Relaxed structures from a DFT study of one Cu atom on free-standing graphene with a single C vacancy whose 3 rim atoms are replaced by N

They can include metastable forms and reference structures, such as a clean host or a free molecule. Learned potentials proposed many of the starting structures, and made any amorphous part.

A slab (C68CuN3), relaxed in r2SCAN+rVV10:
72
Lattice="14.7285 0 0 -7.3642 12.7552 0 0 0 14" pbc="T T F"
C -0.001 8.504 6.148
C 7.363 0.002 6.212
C 7.363 1.418 6.248
C -2.458 5.672 6.21
C -0.001 5.679 6.21
C 2.456 5.672 6.236
C -1.231 6.38 6.18
C 1.228 6.38 6.197
C 3.683 6.377 6.248
C 11.043 6.377 6.217
C -3.683 7.792 6.212
C -1.229 7.795 6.153
C 1.226 7.795 6.169
C 3.68 7.792 6.244
C -2.455 8.501 6.175
C 2.452 8.501 6.203
C -2.448 9.916 6.196
C -0.001 9.921 6.153
C 2.445 9.916 6.219
C -1.226 10.63 6.172
C 1.223 10.63 6.184
C -1.226 12.048 6.204
C 1.223 12.047 6.211
C 4.915 0.001 6.272
C 9.81 0 6.278
C 4.898 1.415 6.314
C 9.828 1.415 6.308
C 6.129 2.126 6.278
C 8.597 2.126 6.273
C 3.674 3.535 6.329
C 6.135 3.543 6.291
C 8.591 3.543 6.281
C 11.052 3.535 6.308
C -1.23 3.567 6.341
C 4.904 4.246 6.295
C 9.821 4.246 6.275
C -0.001 4.269 6.299
C 2.458 4.259 6.296
C 7.363 4.252 6.285
C 12.268 4.258 6.274
C 4.909 5.669 6.28
C 7.363 5.67 6.298
C 9.817 5.669 6.255
C 6.138 6.384 6.304
C 8.587 6.384 6.289
C 6.139 7.805 6.344
C 8.587 7.805 6.329
C 4.904 8.497 6.311
C 9.821 8.497 6.284
C -4.891 9.907 6.349
C -3.669 10.621 6.291
C 3.666 10.62 6.312
C -3.662 12.036 6.341
C 3.651 2.109 6.391
C 11.075 2.109 6.376
C 1.228 3.567 6.353
C 7.363 8.538 6.408
C 4.888 9.907 6.37
C 3.659 12.036 6.351
C 2.42 1.397 6.532
C 12.306 1.398 6.517
C -1.194 2.167 6.538
C 1.191 2.167 6.549
C 7.364 9.96 6.548
C 4.889 12.705 6.546
C -6.083 10.638 6.562
C 6.082 10.639 6.565
C -4.891 12.704 6.553
N -0.002 1.572 6.743
N -5.998 11.967 6.774
N 6 11.971 6.755
Cu -0.002 0.006 7.852

A slab (C68N3, net moment 1 μB), relaxed in r2SCAN+rVV10:
71
Lattice="14.7285 0 0 -7.3642 12.7552 0 0 0 14" pbc="T T F"
C 12.323 1.388 6.837
N 0.008 1.498 6.829
N 6.07 11.998 6.831
C 7.362 0 6.943
C 7.364 1.416 6.944
C 9.834 1.41 6.899
C -1.162 2.138 6.854
C 1.168 2.142 6.931
C 8.601 2.121 6.924
C 11.088 2.101 6.875
C 8.595 3.541 6.933
C 11.06 3.533 6.899
C -1.221 3.559 6.906
C 9.827 4.245 6.924
C -2.452 4.255 6.912
C -0.001 4.268 6.932
C -2.456 5.671 6.932
C -0.002 5.683 6.945
C 9.819 5.669 6.944
C -3.684 6.379 6.943
C -1.23 6.383 6.941
C -1.229 7.797 6.95
C -0.003 9.921 6.95
C 2.442 9.915 6.945
C 1.222 10.628 6.941
C 3.667 10.621 6.932
C 6.093 10.672 6.932
C 1.224 12.046 6.932
C 3.671 12.032 6.906
C 4.931 12.692 6.854
C 2.453 12.751 6.911
C 2.408 1.393 7.003
C 4.894 1.412 6.982
C 3.642 2.104 6.991
C 6.127 2.122 6.966
C 3.669 3.535 6.98
C 6.133 3.541 6.968
C 1.222 3.563 6.955
C 4.901 4.246 6.977
C 2.452 4.257 6.977
C 7.364 4.251 6.957
C 2.454 5.672 6.974
C 4.908 5.67 6.979
C 7.364 5.672 6.968
C 1.226 6.382 6.961
C 3.681 6.378 6.978
C 6.137 6.387 6.977
C 8.589 6.387 6.966
C -3.683 7.795 6.955
C 1.224 7.796 6.959
C 3.678 7.793 6.974
C 6.137 7.809 6.98
C 8.588 7.81 6.983
C -4.909 8.506 6.972
C -2.455 8.503 6.957
C -0.003 8.505 6.953
C 2.449 8.502 6.961
C 4.903 8.503 6.977
C 7.363 8.548 6.991
C -4.898 9.921 6.994
C -2.448 9.917 6.969
C 4.889 9.915 6.955
C 7.361 9.973 7.004
C -3.674 10.624 6.992
C -1.228 10.629 6.957
C -3.676 12.036 6.994
C -1.229 12.047 6.955
C -2.457 12.753 6.972
C -6.103 10.678 7.057
C -4.935 12.701 7.056
N -6.072 12.009 7.171
